Relaxed structures from a DFT study of Ti on Ga's site at the antiphase boundary on (110) in GaAs (F-43m); after sliding sideways from the ideal structure

They can include metastable forms, forms that only their symmetry keeps from distorting, and reference structures, such as a clean host or a free molecule. Many lattices were held, and may come from another functional. Learned potentials proposed many of the starting structures, and made any amorphous part.

A periodic cell with the fault and a point defect at one site (108 As, 107 Ga and 1 Ti atoms, charge +1), relaxed in r2SCAN:
216
Lattice="0 11.3437 0 -12.0318 0 0 0 0 36.1827" pbc="T T T"
As -12.03 4.412 0.949
As -8.02 4.411 0.949
As -4.009 4.411 0.949
As -12.03 10.084 0.948
As -8.02 10.083 0.949
As -4.009 10.083 0.949
Ga -10.025 2.996 0.96
Ga -6.014 2.995 0.96
Ga -2.003 2.996 0.96
Ga -10.025 8.668 0.96
Ga -6.014 8.668 0.96
Ga -2.003 8.668 0.959
Ga -12.03 0.159 2.943
Ga -8.02 0.158 2.944
Ga -4.008 0.158 2.944
Ga -12.03 5.831 2.945
Ga -8.02 5.83 2.943
Ga -4.008 5.83 2.943
As -10.025 1.575 2.973
As -6.014 1.573 2.973
As -2.003 1.575 2.973
As -10.025 7.246 2.973
As -6.014 7.246 2.973
As -2.003 7.246 2.973
As -12.03 4.425 4.949
As -8.019 4.425 4.946
As -4.009 4.425 4.946
As -12.03 10.097 4.947
As -8.019 10.097 4.947
As -4.008 10.097 4.947
Ga -10.024 3.016 4.968
Ga -6.014 3.015 4.969
Ga -2.003 3.016 4.968
Ga -10.024 8.688 4.969
Ga -6.014 8.687 4.969
Ga -2.003 8.688 4.968
As -10.024 1.493 6.938
As -6.014 1.493 6.938
As -2.003 1.493 6.937
As -10.023 7.165 6.939
As -6.014 7.165 6.938
As -2.004 7.166 6.939
Ga -12.03 0.04 7.038
Ga -8.019 0.04 7.039
Ga -4.008 0.039 7.039
Ga -12.03 5.715 7.04
Ga -8.018 5.71 7.039
Ga -4.009 5.71 7.039
Ga -12.03 4.206 8.929
Ga -8.018 4.209 8.929
Ga -4.01 4.209 8.929
Ga -12.03 9.881 8.928
Ga -8.019 9.881 8.928
Ga -4.01 9.881 8.928
As -10.024 2.754 9.039
As -6.014 2.753 9.04
As -2.004 2.754 9.039
As -10.025 8.427 9.04
As -6.014 8.426 9.04
As -2.003 8.427 9.04
Ga -10.025 1.232 10.997
Ga -6.015 1.233 11.001
Ga -2.004 1.232 10.997
As -8.019 5.496 11.03
As -4.011 5.496 11.03
As 0.001 5.502 11.028
Ga -10.021 6.907 11.001
Ga -6.015 6.908 11.002
Ga -2.009 6.907 11.001
As -8.02 11.166 11.031
As -4.009 11.166 11.031
As 0.001 11.166 11.031
As -10.021 2.677 13.004
As -6.016 2.677 13.006
As -2.011 2.677 13.004
Ga -8.017 4.098 13.028
Ga -4.015 4.098 13.028
Ga 0 4.079 13.009
As -6.016 8.349 13.009
As -10.026 8.352 13.005
As -2.006 8.351 13.006
Ga -8.018 9.769 13.03
Ga -4.014 9.769 13.03
Ga 0 9.767 13.031
Ga -10.023 1.242 14.995
Ga -2.01 1.242 14.995
Ga -6.016 1.268 15.016
As -8.016 5.515 15.033
As -4.017 5.514 15.033
As -0.001 5.529 15.03
Ga -6.017 6.943 15.024
Ga -9.998 6.956 15.024
Ga -2.035 6.956 15.024
As -8.014 11.183 15.038
As -4.019 11.183 15.038
As -0.001 11.18 15.038
As -10.006 2.663 17.041
As -6.017 2.671 17.042
As -2.027 2.663 17.041
Ga -7.995 4.122 17.042
Ga -4.039 4.122 17.042
Ti -0.001 4.089 17.04
As -10.026 8.359 17.042
As -6.017 8.352 17.042
As -2.009 8.358 17.042
Ga -8.018 9.776 17.042
Ga -4.017 9.776 17.043
Ga -0.002 9.773 17.042
As -8.015 11.184 19.046
As -4.02 11.184 19.047
As -0.002 11.181 19.046
Ga -10.025 1.242 19.088
Ga -2.011 1.243 19.088
Ga -6.018 1.27 19.069
As -8.017 5.515 19.052
As -4.019 5.515 19.051
As -0.002 5.528 19.053
Ga -6.018 6.945 19.06
Ga -10 6.955 19.059
Ga -2.036 6.955 19.059
As -10.023 2.677 21.079
As -6.018 2.678 21.079
As -2.014 2.677 21.079
Ga -8.019 4.098 21.057
Ga -4.017 4.098 21.056
Ga -0.002 4.079 21.075
As -10.028 8.352 21.078
As -6.018 8.35 21.076
As -2.008 8.352 21.077
Ga -8.02 9.77 21.054
Ga -4.016 9.77 21.054
Ga -0.002 9.767 21.053
Ga -10.029 1.232 23.086
Ga -6.018 1.234 23.083
Ga -2.008 1.232 23.086
As -8.022 5.497 23.054
As -4.014 5.497 23.054
As -0.002 5.503 23.055
Ga -10.024 6.908 23.082
Ga -6.018 6.909 23.083
Ga -2.012 6.908 23.082
As -8.024 11.167 23.054
As -4.013 11.167 23.054
As -0.002 11.167 23.052
As -10.028 2.755 25.044
As -6.018 2.753 25.044
As -2.008 2.755 25.044
As -10.029 8.428 25.043
As -6.018 8.426 25.045
As -2.008 8.428 25.043
Ga -8.022 4.209 25.155
Ga -4.014 4.209 25.155
Ga -0.002 4.207 25.154
Ga -8.022 9.881 25.156
Ga -4.014 9.881 25.156
Ga -0.002 9.882 25.155
Ga -8.023 0.04 27.044
Ga -4.013 0.04 27.044
Ga -0.002 0.04 27.044
Ga -8.022 5.712 27.045
Ga -4.013 5.712 27.045
Ga -0.002 5.715 27.042
As -10.028 1.494 27.146
As -6.018 1.494 27.146
As -2.007 1.494 27.146
As -10.027 7.166 27.144
As -6.018 7.166 27.146
As -2.008 7.166 27.144
Ga -10.027 3.017 29.115
Ga -6.017 3.016 29.116
Ga -2.007 3.017 29.115
As -8.022 4.426 29.137
As -4.012 4.426 29.137
As -0.001 4.426 29.134
Ga -10.028 8.689 29.115
Ga -6.017 8.688 29.116
Ga -2.007 8.688 29.115
As -8.023 10.098 29.137
As -4.012 10.098 29.137
As -0.001 10.098 29.136
Ga -8.022 0.159 31.14
Ga -4.011 0.159 31.14
Ga -0.001 0.159 31.139
As -10.027 1.575 31.111
As -6.016 1.574 31.111
As -2.006 1.575 31.111
Ga -8.022 5.831 31.14
Ga -4.011 5.831 31.14
Ga -0.001 5.831 31.138
As -10.027 7.247 31.111
As -6.016 7.247 31.112
As -2.006 7.247 31.111
Ga -10.026 2.997 33.124
Ga -6.016 2.995 33.125
Ga -2.005 2.997 33.124
As -8.021 4.412 33.135
As -4.011 4.412 33.135
As 0 4.412 33.134
Ga -10.026 8.669 33.124
Ga -6.016 8.667 33.125
Ga -2.005 8.669 33.124
As -8.021 10.084 33.135
As -4.01 10.084 33.135
As 0 10.084 33.135
Ga -8.021 0.16 35.133
Ga -4.009 0.16 35.133
Ga 0.001 0.161 35.132
As -10.026 1.577 35.133
As -6.015 1.576 35.134
As -2.004 1.577 35.133
Ga -8.021 5.832 35.133
Ga -4.01 5.831 35.133
Ga 0.001 5.833 35.133
As -10.026 7.249 35.133
As -6.015 7.248 35.134
As -2.005 7.249 35.133
